Relaxed surfaces of Rb3S12Sc8 (P2/m)

Miller indices refer to the conventional cell with roughly a = 6.4 Å, b = 3.7 Å, c = 21.5 Å, beta = 89.8°. A slab's termination, or an adsorbate's site, needn't be the most stable one. Unless it was free, the lattice is the bulk crystal's, which may come from another functional.

A (001) slab (6 Rb, 24 S and 16 Sc atoms), relaxed in RPBE:
46
Lattice="7.5956 0 0 3.7591 6.6002 0 0 0 37.9622" pbc="T T F"
Rb 11.335 6.589 8.32
S 1.885 1.095 10.607
S 5.673 1.095 10.607
S 3.759 4.387 10.607
S 7.558 4.393 10.593
Sc 3.776 2.195 11.921
Sc 7.573 2.219 11.916
Sc 5.676 5.483 11.916
Sc 9.432 5.483 11.919
S 5.665 3.293 13.544
S 9.468 3.293 13.544
S 7.547 6.597 13.544
S 11.345 6.595 13.544
Sc 1.882 1.094 15.11
Sc 5.682 1.094 15.11
Sc 3.763 4.396 15.11
Sc 7.561 4.395 15.103
S 3.779 2.196 16.505
S 7.576 2.196 16.507
S 5.658 5.497 16.507
S 9.456 5.497 16.507
Rb 0 0 18.981
Rb 3.798 -0.001 18.981
Rb 1.879 3.301 18.981
Rb 5.678 3.3 18.982
S 1.899 1.104 21.457
S 5.697 1.104 21.455
S 3.778 4.404 21.455
S 7.576 4.404 21.455
Sc 3.795 2.206 22.852
Sc 7.591 2.206 22.852
Sc 5.674 5.504 22.852
Sc 9.472 5.506 22.859
S 0.012 0.007 24.418
S 3.805 0.007 24.418
S 1.889 3.303 24.418
S 5.687 3.306 24.418
Sc 1.902 1.105 26.041
Sc 5.7 1.081 26.046
Sc 3.76 4.418 26.046
Sc 7.6 4.418 26.043
S 3.793 2.205 27.355
S 7.6 2.205 27.355
S 5.678 5.513 27.355
S 9.475 5.507 27.37
Rb 5.697 3.311 29.642

A (001) slab with H2O added as an adsorbate (2 H, 1 O, 6 Rb, 24 S and 16 Sc atoms), relaxed in RPBE with the first 41 atoms held:
49
Lattice="7.5956 0 0 3.7591 6.6002 0 0 0 37.9622" pbc="T T F"
Rb 11.335 6.589 7.07
S 7.558 4.393 9.343
S 1.885 1.095 9.357
S 5.673 1.095 9.357
S 3.759 4.387 9.357
Sc 3.776 2.195 10.671
Sc 7.573 2.219 10.666
Sc 5.676 5.483 10.666
Sc 9.432 5.483 10.669
S 5.665 3.293 12.294
S 9.468 3.293 12.294
S 7.547 6.597 12.294
S 11.345 6.595 12.294
Sc 1.882 1.094 13.86
Sc 5.682 1.094 13.86
Sc 3.763 4.396 13.86
Sc 7.561 4.395 13.853
S 3.779 2.196 15.255
S 7.576 2.196 15.257
S 5.658 5.497 15.257
S 9.456 5.497 15.257
Rb 0 0 17.731
Rb 3.798 -0.001 17.731
Rb 1.879 3.301 17.731
Rb 5.678 3.3 17.732
S 1.899 1.104 20.207
S 5.697 1.104 20.205
S 3.778 4.404 20.205
S 7.576 4.404 20.205
Sc 3.795 2.206 21.602
Sc 7.591 2.206 21.602
Sc 5.674 5.504 21.602
Sc 9.472 5.506 21.609
S 0.012 0.007 23.168
S 3.805 0.007 23.168
S 1.889 3.303 23.168
S 5.687 3.306 23.168
Sc 1.902 1.105 24.791
Sc 5.7 1.081 24.796
Sc 3.76 4.418 24.796
Sc 7.6 4.418 24.793
S 3.799 2.206 26.104
S 7.599 2.206 26.094
S 5.672 5.512 26.099
S 9.476 5.507 26.13
H 8.354 5.652 28.36
H 7 6.299 28.365
Rb 5.775 3.292 28.548
O 7.612 5.844 28.974
